Relaxed surfaces of GeHf2O6 (P42/mnm)

Miller indices refer to the conventional cell with roughly a = 4.7 Å, c = 9.2 Å. A slab's termination, or an adsorbate's site, needn't be the most stable one. Unless it was free, the lattice is the bulk crystal's, which may come from another functional.

A (110) slab (8 Ge, 16 Hf and 48 O atoms), relaxed in r2SCAN:
72
Lattice="6.6407 0 0 0 9.3334 0 0 0 27.7467" pbc="T T F"
O 0 0 7.439
O 0 3.229 7.569
O 0 6.105 7.569
Hf 0 1.551 8.605
Ge 0 4.667 8.644
Hf 0 7.782 8.605
O 2.024 4.667 8.736
O 4.617 4.667 8.736
O 2.116 1.403 8.813
O 4.525 1.403 8.813
O 2.116 7.93 8.813
O 4.525 7.93 8.813
Hf 3.32 3.102 9.063
Hf 3.32 6.232 9.063
Ge 3.32 0 9.158
O 0 3.262 10.066
O 0 6.072 10.066
O 0 0 10.205
O 3.32 0 10.95
O 3.32 3.208 11
O 3.32 6.125 11
Ge 0 0 12.022
Hf 0 3.113 12.043
Hf 0 6.221 12.043
O 1.259 1.448 12.197
O 5.382 1.448 12.197
O 1.415 4.667 12.187
O 5.226 4.667 12.187
O 1.259 7.885 12.197
O 5.382 7.885 12.197
Ge 3.32 4.667 12.328
Hf 3.32 1.554 12.405
Hf 3.32 7.779 12.405
O 3.32 3.246 13.526
O 3.32 6.087 13.526
O 3.32 0 13.698
O 0 0 14.049
O 0 3.246 14.22
O 0 6.087 14.22
Hf 0 1.554 15.342
Hf 0 7.779 15.342
Ge 0 4.667 15.419
O 2.062 1.448 15.55
O 4.579 1.448 15.55
O 2.062 7.885 15.55
O 4.579 7.885 15.55
O 1.906 4.667 15.559
O 4.735 4.667 15.559
Ge 3.32 0 15.724
Hf 3.32 3.113 15.704
Hf 3.32 6.221 15.704
O 0 3.208 16.746
O 0 6.125 16.746
O 0 0 16.797
O 3.32 0 17.542
O 3.32 3.262 17.68
O 3.32 6.072 17.68
Ge 0 0 18.589
Hf 0 3.102 18.684
Hf 0 6.232 18.684
O 1.204 1.403 18.933
O 5.436 1.403 18.933
O 1.204 7.93 18.933
O 5.436 7.93 18.933
O 1.297 4.667 19.01
O 5.344 4.667 19.01
Hf 3.32 1.551 19.142
Ge 3.32 4.667 19.103
Hf 3.32 7.782 19.142
O 3.32 3.229 20.178
O 3.32 6.105 20.178
O 3.32 0 20.308

A (100) slab (6 Ge, 12 Hf and 36 O atoms), relaxed in r2SCAN:
54
Lattice="4.6957 0 0 0 9.3334 0 0 0 28.709" pbc="T T F"
O 1.774 0 7.411
O 1.605 3.255 7.592
O 1.605 6.078 7.592
Hf 2.233 1.59 8.472
Hf 2.233 7.744 8.472
Ge 2.158 4.667 8.558
O 3.331 3.269 9.31
O 3.331 6.064 9.31
O 3.452 0 9.389
O 0.91 1.458 9.94
O 0.91 7.875 9.94
O 0.997 4.667 9.963
Ge 4.655 0 10.798
Hf 4.616 3.114 10.85
Hf 4.616 6.22 10.85
O 3.78 1.427 11.698
O 3.78 7.906 11.698
O 3.665 4.667 11.83
O 1.324 0 12.174
O 1.43 3.225 12.315
O 1.43 6.108 12.315
Hf 2.302 1.553 13.174
Ge 2.297 4.667 13.193
Hf 2.302 7.781 13.174
O 3.2 3.228 14.066
O 3.2 6.106 14.066
O 3.3 0 14.152
O 0.852 1.439 14.643
O 0.952 4.667 14.557
O 0.852 7.894 14.643
Ge 4.645 0 15.516
Hf 4.65 3.114 15.535
Hf 4.65 6.219 15.535
O 3.778 1.441 16.394
O 3.778 7.892 16.394
O 3.672 4.667 16.535
O 1.317 0 16.879
O 1.432 3.24 17.011
O 1.432 6.094 17.011
Hf 2.268 1.553 17.859
Ge 2.307 4.667 17.911
Hf 2.268 7.78 17.859
O 3.345 0 18.746
O 3.258 3.208 18.769
O 3.258 6.125 18.769
O 1.105 4.667 19.32
O 0.983 1.397 19.399
O 0.983 7.936 19.399
Ge 4.506 0 20.151
Hf 4.581 3.077 20.237
Hf 4.581 6.256 20.237
O 3.953 1.411 21.117
O 3.953 7.922 21.117
O 4.121 4.667 21.298

A (101) slab (12 Ge, 24 Hf and 72 O atoms), relaxed in r2SCAN:
108
Lattice="9.3914 0 0 0 10.4481 0 0 0 27.5842" pbc="T T F"
O 0.423 1.529 7.256
O 5.119 1.529 7.256
O 3.679 9.046 7.533
O 8.375 9.046 7.533
Ge 4.575 0.013 7.946
Ge 9.271 0.013 7.946
O 0.701 4.54 8.609
O 5.397 4.54 8.609
O 1.297 9.876 8.845
O 5.993 9.876 8.845
Hf 0.077 2.748 8.9
Hf 4.773 2.748 8.9
O 3.2 6.312 8.913
O 7.895 6.312 8.913
Hf 2.461 8.055 8.906
Hf 7.156 8.055 8.906
O 3.636 0.956 9.16
O 8.331 0.956 9.16
Hf 4.603 5.558 10.101
Hf 9.299 5.558 10.101
O 0.867 7.462 10.187
O 5.563 7.462 10.187
O 1.378 2.183 10.264
O 6.074 2.183 10.264
O 3.587 3.687 10.381
O 8.283 3.687 10.381
O 3.318 8.94 10.448
O 8.013 8.94 10.448
Hf 2.284 0.308 10.504
Hf 6.98 0.308 10.504
O 1.387 4.796 11.514
O 6.083 4.796 11.514
O 0.791 9.983 11.62
O 5.487 9.983 11.62
Ge 2.292 3.163 11.683
Ge 6.988 3.163 11.683
Ge 4.665 8.265 11.681
Ge 9.361 8.265 11.681
O 3.769 6.643 11.821
O 8.464 6.643 11.821
O 3.127 1.467 11.932
O 7.823 1.467 11.932
O 0.904 2.496 12.914
O 5.599 2.496 12.914
O 1.303 7.707 12.879
O 5.999 7.707 12.879
Hf 2.304 5.872 13.044
Hf 7 5.872 13.044
O 3.184 4.004 13.125
O 7.88 4.004 13.125
O 3.706 9.23 13.079
O 8.402 9.23 13.079
Hf 4.627 0.69 13.155
Hf 9.323 0.69 13.155
Hf 2.279 8.651 14.43
Hf 6.975 8.651 14.43
O 1.358 0.111 14.505
O 6.054 0.111 14.505
Hf 4.652 3.469 14.54
Hf 9.347 3.469 14.54
O 0.836 5.337 14.46
O 5.532 5.337 14.46
O 3.651 1.634 14.705
O 8.346 1.634 14.705
O 3.252 6.845 14.671
O 7.947 6.845 14.671
O 0.779 7.874 15.653
O 5.475 7.874 15.653
O 1.421 2.697 15.764
O 6.116 2.697 15.764
Ge 2.317 1.076 15.903
Ge 7.013 1.076 15.903
Ge 4.64 6.178 15.902
Ge 9.336 6.178 15.902
O 3.139 9.806 15.964
O 7.835 9.806 15.964
O 3.735 4.545 16.071
O 8.431 4.545 16.071
O 0.97 0.4 17.136
O 5.666 0.4 17.136
Hf 4.632 9.033 17.08
Hf 9.328 9.033 17.08
O 1.239 5.654 17.203
O 5.935 5.654 17.203
O 3.726 7.158 17.321
O 8.421 7.158 17.321
O 3.215 1.878 17.397
O 7.911 1.878 17.397
Hf 2.256 3.783 17.483
Hf 6.951 3.783 17.483
O 1.288 8.385 18.424
O 5.983 8.385 18.424
Hf 0.113 1.285 18.678
Hf 4.809 1.285 18.678
O 0.852 3.029 18.671
O 5.547 3.029 18.671
Hf 2.425 6.593 18.685
Hf 7.121 6.593 18.685
O 3.645 9.913 18.74
O 8.341 9.913 18.74
O 3.049 4.801 18.975
O 7.745 4.801 18.975
Ge 2.227 9.327 19.638
Ge 6.923 9.327 19.638
O 1.331 0.295 20.052
O 6.027 0.295 20.052
O 2.771 7.812 20.328
O 7.466 7.812 20.328
